Relaxed crystal structures

Ca4Ti3SnSi4O20 (P-1), relaxed in HSE06:
{"group": "P-1", "cell": {"a": 5.466, "b": 5.489, "c": 12.997, "alpha": 92.24, "beta": 92.43, "gamma": 105.58}, "sites": [["Ca", "2i", 0.0409, 0.7068, 0.3667], ["Ca", "2i", 0.4574, 0.8028, 0.1256], ["Ti", "1a", 0, 0, 0], ["Ti", "2i", 0.2473, 0.2539, 0.2472], ["Sn", "1h", 0.5, 0.5, 0.5], ["Si", "2i", 0.196, 0.554, 0.8774], ["Si", "2i", 0.3042, 0.9403, 0.6285], ["O", "2i", 0.0777, 0.5055, 0.1887], ["O", "2i", 0.0883, 0.9524, 0.7101], ["O", "2i", 0.1936, 0.0566, 0.1241], ["O", "2i", 0.2054, 0.3273, 0.9536], ["O", "2i", 0.2378, 0.6691, 0.5622], ["O", "2i", 0.2526, 0.8242, 0.9443], ["O", "2i", 0.2866, 0.1596, 0.5498], ["O", "2i", 0.2932, 0.4457, 0.3693], ["O", "2i", 0.4191, 0.5474, 0.7984], ["O", "2i", 0.4189, 1.0025, 0.308]]}

Ca3Al3SbSi2O14 (P321), relaxed in HSE06:
{"group": "P321", "cell": {"a": 8.028, "c": 4.921}, "sites": [["Ca", "3e", 0.4249, 0, 0], ["Al", "3f", 0.7443, 0, 0.5], ["Sb", "1a", 0, 0, 0], ["Si", "2d", "1/3", "2/3", 0.4594], ["O", "2d", "1/3", "2/3", 0.7836], ["O", "6g", 0.093, 0.2259, 0.7614], ["O", "6g", 0.156, 0.6842, 0.3246]]}

Ca4YO(BO3)3 (Cm), relaxed in HSE06:
{"group": "Cm", "cell": {"a": 8.064, "b": 16.019, "c": 3.529, "beta": 101.3}, "sites": [["Ca", "4b", 0, 0.1122, 0], ["Ca", "4b", 0.1202, 0.3176, 0.328], ["Y", "2a", 0.3618, 0, 0.6784], ["B", "2a", 0.7313, 0, 0.3729], ["B", "4b", 0.3066, 0.1943, 0.7525], ["O", "2a", 0.1912, 0, 0.0982], ["O", "2a", 0.557, 0, 0.2804], ["O", "4b", 0.1484, 0.1732, 0.556], ["O", "4b", 0.3173, 0.4257, 0.4191], ["O", "4b", 0.3276, 0.2689, 0.9458], ["O", "4b", 0.4421, 0.1413, 0.7518]]}

Ca3MoO6 (R-3), relaxed in HSE06:
{"group": "R-3", "cell": {"a": 9.335, "c": 10.951}, "sites": [["Ca", "18f", 0.0419, 0.2695, 0.2053], ["Mo", "3a", 0, 0, 0], ["Mo", "3b", 0, 0, 0.5], ["O", "18f", 0.0263, 0.1766, 0.8971], ["O", "18f", 0.028, 0.1842, 0.4043]]}

Ca3MoO6 (P21/c), relaxed in HSE06:
{"group": "P2_1/n", "cell": {"a": 5.515, "b": 5.799, "c": 7.981, "beta": 90.14}, "sites": [["Mo", "2a", 0, 0, 0], ["Ca", "2d", 0, 0, 0.5], ["Ca", "4e", 0.5165, 0.9421, 0.2429], ["O", "4e", 0.1142, 0.0541, 0.2232], ["O", "4e", 0.7189, 0.1753, 0.0496], ["O", "4e", 0.1672, 0.2727, 0.9281]]}

Ca3MoO6 (P21/c), relaxed in HSEsol:
{"group": "P2_1/n", "cell": {"a": 5.465, "b": 5.756, "c": 7.901, "beta": 90.22}, "sites": [["Mo", "2a", 0, 0, 0], ["Ca", "2d", 0, 0, 0.5], ["Ca", "4e", 0.5172, 0.9408, 0.2429], ["O", "4e", 0.1153, 0.0544, 0.224], ["O", "4e", 0.7177, 0.1754, 0.05], ["O", "4e", 0.1675, 0.2736, 0.9275]]}

CaLaMgSbO6 (Pc), relaxed in HSE06:
{"group": "Pc", "cell": {"a": 5.532, "b": 5.636, "c": 9.623, "beta": 125.02}, "sites": [["Ca", "2a", 0, 0.2031, 0], ["La", "2a", 0.4768, 0.2902, 0.4987], ["Mg", "2a", 0.2379, 0.2486, 0.7501], ["Sb", "2a", 0.7366, 0.2488, 0.2485], ["O", "2a", 0.0644, 0.0456, 0.2928], ["O", "2a", 0.4053, 0.4499, 0.2033], ["O", "2a", 0.4893, 0.0336, 0.7027], ["O", "2a", 0.5858, 0.2747, 0.0065], ["O", "2a", 0.8966, 0.2209, 0.4921], ["O", "2a", 0.9845, 0.4655, 0.7984]]}

Ca2AlTaO6 (P21/c), relaxed in HSE06:
{"group": "P2_1/n", "cell": {"a": 5.36, "b": 5.423, "c": 7.609, "beta": 90.13}, "sites": [["Ta", "2a", 0, 0, 0], ["Al", "2d", 0, 0, 0.5], ["Ca", "4e", 0.5074, 0.9647, 0.249], ["O", "4e", 0.0711, 0.0164, 0.2544], ["O", "4e", 0.7086, 0.2172, 0.0368], ["O", "4e", 0.2171, 0.2902, 0.9626]]}

CaO (Fm-3m), relaxed in HSE06:
{"group": "Fm-3m", "cell": {"a": 4.799}, "sites": [["Ca", "4a", 0, 0, 0], ["O", "4b", 0.5, 0.5, 0.5]]}
